Relaxed point defects in AgHg2GaS4 (I-42m)

Each is one defect in a periodic cell, named by the atoms that it adds and removes. Nearby atoms may have rearranged, and its site needn't be the most stable one. Unless it was free, the lattice is the bulk crystal's, which may come from another functional.

One interstitial S atom (Ag6Ga6Hg12S25, charge -2), loosely relaxed in r2SCAN:
49
Lattice="2.9203 -8.7608 -5.5644 2.9203 8.7608 -5.5644 8.7608 -2.9203 5.5644" pbc="T T T"
Hg 5.806 -2.997 -8.433
S 4.581 -1.161 -7.077
S 7.153 1.386 -6.994
S 7.098 -4.556 -6.895
S 4.446 4.442 -6.936
S 10.083 -1.648 -6.76
Ga 5.883 0.067 -5.652
Ga 5.799 5.758 -5.656
Ag 3.038 -2.254 -5.612
Ga 5.71 -5.82 -5.548
Ag 8.57 -3.133 -5.407
S 13.025 -1.444 -4.565
S 4.453 -4.319 -4.388
S 10.039 1.11 -4.404
S 4.538 1.411 -4.352
S 7.202 4.418 -4.429
S 4.477 7.107 -4.377
S 7.036 -1.377 -4.303
S 6.992 -7.011 -4.201
S 10.368 -4.577 -4.229
Hg 2.836 -5.809 -3.043
Hg 11.592 -2.668 -2.959
Hg 5.914 -8.855 -2.827
Hg 8.519 0.019 -2.77
Hg 5.915 2.988 -2.798
Hg 5.956 -3.194 -2.713
Hg 3.236 0.075 -2.647
S 9.238 -8.335 -2.475
Hg 9.807 -5.899 -2.16
S 10.054 4.088 -1.473
S 7.661 -4.445 -1.394
S 10.057 -1.535 -1.338
S 1.541 1.537 -1.292
S 4.351 -1.674 -1.245
S 7.275 1.553 -1.177
Ga 8.719 -8.738 -0.231
Ag 5.918 -5.863 -0.201
Ag 11.628 5.617 -0.196
Ga 8.79 -2.977 -0.067
Ag 11.649 0.005 -0.044
Ga 8.77 2.88 -0.031
Ag 5.624 0.125 0.222
S 10.091 -6.89 0.263
S 7.313 -1.726 1.027
S 10.028 1.487 1.273
S 10.13 -3.903 1.502
Hg 8.756 -5.994 2.414
Hg 5.765 -2.873 2.736
Hg 8.689 -0.248 2.806

One interstitial S atom (Ag6Ga6Hg12S25), relaxed in r2SCAN:
49
Lattice="2.9203 -8.7608 -5.5644 2.9203 8.7608 -5.5644 8.7608 -2.9203 5.5644" pbc="T T T"
Hg 5.929 -2.817 -8.497
Hg 5.84 2.892 -8.366
S 7.133 -4.487 -6.959
S 4.548 4.505 -6.867
S 4.575 -1.386 -6.849
S 10.317 -1.312 -6.795
S 7.199 1.349 -6.814
Ga 5.735 -5.809 -5.72
Ag 8.612 -2.876 -5.693
Ag 3.024 2.797 -5.707
Ag 3.073 -2.86 -5.513
Ga 5.88 -0.016 -5.546
Ag 8.823 2.846 -5.516
Ga 11.554 -0.061 -5.316
S 7.065 -7.158 -4.501
S 10.477 -4.261 -4.499
S 4.496 -4.528 -4.308
S 7.16 -1.392 -4.252
S 13.042 -1.415 -4.252
S 4.526 1.329 -4.293
S 7.256 4.54 -4.322
S 4.605 7.294 -4.348
S 10.175 1.24 -4.05
Hg 8.646 -5.468 -3.381
Hg 5.905 2.975 -2.857
Hg 5.953 -8.632 -2.752
Hg 2.931 -0.019 -2.812
Hg 11.662 2.881 -2.79
S 9.749 -7.775 -2.653
Hg 5.839 -3.01 -2.722
Hg 11.742 -2.946 -2.684
Hg 8.558 -0.071 -2.579
S 7.454 -4.447 -1.378
S 1.485 1.586 -1.406
S 10.129 4.34 -1.389
S 10.091 -1.656 -1.276
S 4.296 -1.571 -1.315
S 7.332 1.641 -1.183
S 9.797 -7.129 -0.703
Ga 8.776 -3.092 -0.08
Ga 8.817 2.999 -0.106
Ga 2.958 -2.905 -0.027
Ag 5.829 -0.071 0.077
S 10.309 1.685 1.009
S 7.487 -1.688 1.11
S 10.125 -4.319 1.286
Hg 9.098 0.026 2.444
Hg 5.88 -2.734 2.749
Ag 8.764 -2.934 5.509

One interstitial S atom (Ag6Ga6Hg12S25, charge +2), relaxed in r2SCAN:
49
Lattice="2.9203 -8.7608 -5.5644 2.9203 8.7608 -5.5644 8.7608 -2.9203 5.5644" pbc="T T T"
Hg 9.023 -0.529 -8.499
Hg 5.745 -3.011 -8.281
S 4.352 4.57 -6.857
S 7.166 -4.559 -6.839
S 10.396 -1.576 -6.763
S 4.374 -1.435 -6.819
S 6.465 1.615 -6.738
Ga 5.779 -5.869 -5.585
Ga 11.61 -0.058 -5.573
Ga 5.792 5.815 -5.602
Ag 8.68 -3.022 -5.539
Ag 14.534 -2.931 -5.504
Ag 2.99 2.922 -5.509
Ga 5.654 -0.17 -5.45
S 7.164 4.433 -4.366
S 7.092 -7.223 -4.26
S 10.316 -4.495 -4.25
S 4.545 -4.385 -4.349
S 7.184 -1.364 -4.318
S 12.981 -1.331 -4.265
S 4.407 7.107 -4.295
S 10.233 1.207 -4.212
S 4.382 1.263 -4.206
Hg 2.599 -5.318 -3.182
Hg 8.727 -5.847 -2.815
Hg 5.8 2.915 -2.845
Hg 11.493 2.986 -2.84
Hg 11.638 -2.911 -2.744
Hg 5.771 -2.834 -2.723
Hg 2.763 -0.012 -2.679
Hg 8.572 -0.068 -2.62
S 5.463 -7.029 -1.564
S 7.501 -4.112 -1.354
S 9.985 -7.442 -1.268
S 4.225 -1.533 -1.213
S 10.147 -1.489 -1.234
S 1.446 1.578 -1.216
S 7.321 1.614 -1.222
S 10.065 4.265 -1.205
Ag 11.514 -5.885 0.015
Ga 8.801 -2.83 0.008
Ag 5.793 0.082 0.05
Ga 8.725 2.912 0.057
Ag 6.317 -5.589 0.267
S 7.366 -1.551 1.249
S 10.041 -4.256 1.296
S 10.072 1.526 1.273
Hg 5.893 -3.043 2.684
Hg 8.688 0.023 2.79

One interstitial S atom (Ag6Ga6Hg12S25, charge -1, atomic moments summing to 0.7 μB), loosely relaxed in r2SCAN:
49
Lattice="2.9203 -8.7608 -5.5644 2.9203 8.7608 -5.5644 8.7608 -2.9203 5.5644" pbc="T T T"
Hg 5.834 -2.914 -8.402
S 4.537 -1.205 -7.005
S 7.091 -4.54 -6.909
S 7.176 1.366 -6.898
S 4.466 4.482 -6.948
S 10.121 -1.501 -6.762
Ga 5.728 -5.816 -5.575
Ga 5.852 0.039 -5.608
Ga 5.788 5.789 -5.617
Ag 8.542 -3.017 -5.529
Ag 3.263 -2.538 -5.413
S 13.034 -1.359 -4.517
S 10.367 -4.475 -4.374
S 7.152 4.448 -4.351
S 4.474 7.173 -4.369
S 7.048 -7.068 -4.3
S 4.471 -4.435 -4.274
S 7.073 -1.362 -4.279
S 10.123 1.157 -4.288
S 4.5 1.377 -4.323
Hg 2.861 -5.894 -2.911
Hg 11.649 -2.754 -2.948
Hg 5.886 -8.78 -2.837
Hg 5.898 2.904 -2.76
Hg 8.661 5.875 -2.77
Hg 9.161 -5.852 -2.692
Hg 5.851 -2.978 -2.666
Hg 8.573 0.007 -2.696
S 9.435 -8.357 -2.568
Hg 3.078 0.092 -2.648
S 10.055 4.13 -1.451
S 7.482 -4.411 -1.385
S 10.072 -1.635 -1.326
S 1.492 1.564 -1.275
S 4.306 -1.577 -1.182
S 7.26 1.498 -1.129
S 9.963 -6.764 -0.258
Ga 8.731 -8.716 -0.199
Ag 11.587 5.667 -0.158
Ga 8.818 -3.099 -0.081
Ag 11.699 -0.064 -0.127
Ga 8.749 2.889 -0.076
Ag 5.869 -5.858 -0.037
Ag 5.751 -0.12 0.436
S 7.477 -1.848 1.173
S 10.16 1.571 1.156
S 10.194 -4.141 1.423
Hg 8.747 -5.986 2.468
Hg 8.933 -0.051 2.647

One interstitial S atom (Ag6Ga6Hg12S25, charge +1, atomic moments summing to 0.7 μB), relaxed in r2SCAN:
49
Lattice="2.9203 -8.7608 -5.5644 2.9203 8.7608 -5.5644 8.7608 -2.9203 5.5644" pbc="T T T"
Hg 5.971 -2.799 -8.432
Hg 5.837 2.889 -8.323
S 7.156 -4.49 -6.931
S 4.538 4.512 -6.851
S 4.567 -1.379 -6.831
S 10.322 -1.314 -6.817
S 7.197 1.361 -6.793
Ga 5.749 -5.809 -5.718
Ag 8.646 -2.868 -5.663
Ag 2.996 2.872 -5.647
Ag 3.055 -2.898 -5.539
Ga 5.867 -0.003 -5.532
Ga 11.535 -0.088 -5.323
S 10.482 -4.267 -4.464
S 7.066 -7.153 -4.443
S 4.576 7.295 -4.356
S 4.466 -4.537 -4.323
S 7.163 -1.378 -4.255
S 13.045 -1.391 -4.251
S 4.502 1.341 -4.293
S 7.247 4.526 -4.31
S 10.205 1.281 -4.103
Hg 8.579 -5.398 -3.421
Hg 5.802 -2.978 -2.761
Hg 2.946 -0.061 -2.824
Hg 11.687 2.893 -2.784
Hg 5.895 2.951 -2.849
Hg 5.88 -8.669 -2.738
S 9.796 -7.795 -2.714
Hg 11.755 -2.924 -2.663
Hg 8.586 -0.044 -2.624
S 7.441 -4.401 -1.38
S 1.506 1.558 -1.386
S 10.131 4.317 -1.37
S 4.296 -1.57 -1.285
S 10.104 -1.613 -1.277
S 7.333 1.618 -1.187
S 9.84 -7.186 -0.811
Ga 8.794 -3.065 -0.105
Ga 8.789 2.989 -0.104
Ag 5.905 -5.878 0.027
Ga 2.954 -2.909 -0.003
Ag 5.816 -0.066 0.097
S 7.483 -1.684 1.132
S 10.285 1.718 1.078
S 10.128 -4.326 1.251
Hg 9.227 -0.141 2.296
Hg 5.857 -2.805 2.768
Ag 8.735 -2.913 5.509
